Relaxed surfaces of FeAl2Co3 (P-3m1)

Miller indices refer to the conventional cell with roughly a = 4.0 Å, c = 4.9 Å. A slab's termination, or an adsorbate's site, needn't be the most stable one. Unless it was free, the lattice is the bulk crystal's, which may come from another functional.

A (10-12) slab (12 Al, 18 Co and 6 Fe atoms, net moment 34.7 μB), relaxed in r2SCAN:
36
Lattice="3.9942 0 0 0 8.4842 0 0 0 24.1846" pbc="T T F"
Al 1.997 0.004 7.045
Co 0 1.438 7.098
Al 1.997 2.856 7.059
Co 0 4.273 7.086
Co 0 7.075 7.064
Fe 1.997 5.679 7.196
Al 0 0.03 9.088
Co 1.997 1.444 9.095
Fe 0 2.844 9.062
Co 1.997 4.244 9.079
Al 0 5.669 9.094
Co 1.997 7.092 9.101
Fe 1.997 0.028 11.092
Co 0 1.43 11.067
Al 1.997 2.842 11.089
Co 0 4.262 11.088
Al 1.997 5.681 11.112
Co 0 7.104 11.103
Al 0 0.027 13.072
Co 1.997 1.445 13.096
Al 0 2.866 13.096
Co 1.997 4.277 13.118
Fe 0 5.68 13.093
Co 1.997 7.088 13.082
Al 1.997 0.038 15.091
Co 0 1.464 15.106
Fe 1.997 2.864 15.123
Co 0 4.264 15.089
Al 1.997 5.678 15.097
Co 0 7.1 15.083
Fe 0 0.029 16.989
Co 1.997 1.435 17.099
Al 0 2.852 17.126
Co 1.997 4.27 17.086
Al 0 5.704 17.14
Co 1.997 7.117 17.121

A (11-20) slab (12 Al, 18 Co and 6 Fe atoms, net moment 34.8 μB), relaxed in r2SCAN:
36
Lattice="4.9111 0 0 0 6.9182 0 0 0 24.1256" pbc="T T F"
Al 3.273 2.293 7.048
Al 1.638 4.625 7.048
Co 2.456 0 7.051
Co 0.791 2.293 7.063
Co 4.12 4.625 7.063
Fe 0 0 7.168
Fe 0 3.459 9.035
Al 1.638 1.161 9.068
Co 4.117 1.154 9.075
Co 2.456 3.459 9.064
Co 0.794 5.764 9.075
Al 3.273 5.757 9.068
Fe 0 0 11.073
Co 2.456 0 11.056
Co 0.798 2.308 11.059
Al 3.282 2.311 11.072
Al 1.629 4.607 11.072
Co 4.113 4.61 11.059
Al 1.629 1.148 13.054
Co 4.113 1.151 13.067
Fe 0 3.459 13.053
Co 2.456 3.459 13.07
Co 0.798 5.767 13.067
Al 3.282 5.77 13.054
Fe 0 0 15.091
Co 2.456 0 15.061
Co 0.794 2.305 15.051
Al 3.273 2.298 15.058
Al 1.638 4.62 15.058
Co 4.117 4.613 15.051
Fe 0 3.459 16.958
Al 1.638 1.166 17.078
Co 4.12 1.166 17.062
Co 2.456 3.459 17.074
Co 0.791 5.752 17.062
Al 3.273 5.752 17.078

A (0001) slab (12 Al, 18 Co and 6 Fe atoms, net moment 34.3 μB), relaxed in r2SCAN:
36
Lattice="3.9942 0 0 0 6.9182 0 0 0 28.8733" pbc="T T F"
Co 0 6.912 7.314
Al 1.997 1.358 7.854
Al 0 4.485 7.915
Co 1.997 5.852 8.611
Co 0 2.248 8.75
Fe 1.997 3.483 9.447
Fe 0 6.903 9.62
Co 1.997 1.172 10.335
Co 0 4.597 10.324
Al 1.997 5.769 11.133
Al 0 2.306 11.17
Co 1.997 3.469 11.944
Co 0 6.913 12.009
Al 1.997 1.16 12.814
Al 0 4.607 12.813
Co 0 2.306 13.637
Co 1.997 5.766 13.633
Fe 1.997 3.462 14.42
Fe 0 6.916 14.453
Co 1.997 1.153 15.236
Co 0 4.611 15.24
Al 0 2.299 16.059
Al 1.997 5.77 16.06
Co 1.997 3.464 16.864
Co 0 6.909 16.929
Al 1.997 1.154 17.703
Al 0 4.608 17.74
Co 0 2.287 18.538
Co 1.997 5.78 18.55
Fe 1.997 3.474 19.254
Fe 0 6.894 19.426
Co 1.997 1.211 20.123
Co 0 4.525 20.262
Al 0 2.101 21.02
Al 1.997 5.892 20.958
Co 1.997 3.466 21.56

A (10-13) slab (28 Al, 42 Co and 14 Fe atoms, net moment 82.5 μB), relaxed in r2SCAN:
84
Lattice="7.9885 0 0 1.9971 11.4808 0 0 0 24.4979" pbc="T T F"
Co 7.99 1.187 7.277
Al 2.118 2.509 7.341
Al 5.872 2.505 7.348
Co 7.988 3.802 7.589
Co 3.995 3.952 7.635
Fe 1.982 5.232 7.916
Fe 6.006 5.232 7.92
Co 3.989 6.616 8.047
Co 7.992 6.613 8.034
Al 5.99 7.997 8.248
Al 1.996 8.009 8.253
Co 4.021 9.406 8.551
Co 7.96 9.404 8.563
Al 5.993 10.88 8.731
Al 1.994 10.737 8.806
Co 1.936 0.719 8.989
Co 6.05 0.721 8.998
Fe 3.994 2.08 9.226
Fe 7.987 2.158 9.375
Co 2.012 3.504 9.554
Co 5.976 3.503 9.559
Al 3.994 4.904 9.832
Al 7.988 4.888 9.803
Co 1.993 6.28 10.051
Co 5.995 6.278 10.054
Al 3.998 7.681 10.279
Al 7.984 7.676 10.275
Co 1.995 9.05 10.529
Co 5.993 9.075 10.507
Fe 3.999 10.455 10.719
Fe 7.984 10.46 10.732
Co 3.995 0.363 10.964
Co 7.987 0.354 11.003
Al 2 1.745 11.243
Al 5.988 1.744 11.256
Co 3.995 3.141 11.505
Co 7.987 3.163 11.547
Al 5.987 4.547 11.807
Al 2.001 4.551 11.796
Co 3.995 5.947 12.039
Co 7.988 5.942 12.034
Fe 1.997 7.328 12.249
Fe 5.991 7.328 12.249
Co 3.995 8.714 12.464
Co 7.988 8.709 12.459
Al 1.993 10.105 12.702
Al 5.996 10.109 12.691
Co 1.999 0.012 12.951
Co 5.99 0.035 12.993
Al 3.998 1.432 13.242
Al 7.985 1.431 13.255
Co 1.998 2.822 13.494
Co 5.99 2.813 13.534
Fe 3.999 4.196 13.766
Fe 7.984 4.202 13.779
Co 1.999 5.607 13.969
Co 5.99 5.582 13.991
Al 3.999 6.981 14.223
Al 7.985 6.976 14.219
Co 2.001 8.376 14.447
Co 5.988 8.379 14.444
Al 3.995 9.769 14.695
Al 7.989 9.752 14.666
Co 1.983 11.152 14.944
Co 6.007 11.153 14.939
Fe 1.998 1.018 15.123
Fe 5.992 1.096 15.272
Co 3.936 2.455 15.5
Co 8.05 2.456 15.509
Al 2.001 3.92 15.692
Al 5.99 3.777 15.767
Co 4.023 5.252 15.935
Co 7.962 5.251 15.947
Al 1.998 6.648 16.244
Al 5.992 6.66 16.25
Co 3.99 8.043 16.464
Co 7.994 8.041 16.451
Fe 2.012 9.425 16.582
Fe 5.977 9.425 16.578
Co 7.988 10.704 16.863
Co 3.994 10.854 16.909
Al 4.114 0.671 17.15
Al 7.868 0.667 17.156
Co 1.995 1.989 17.221
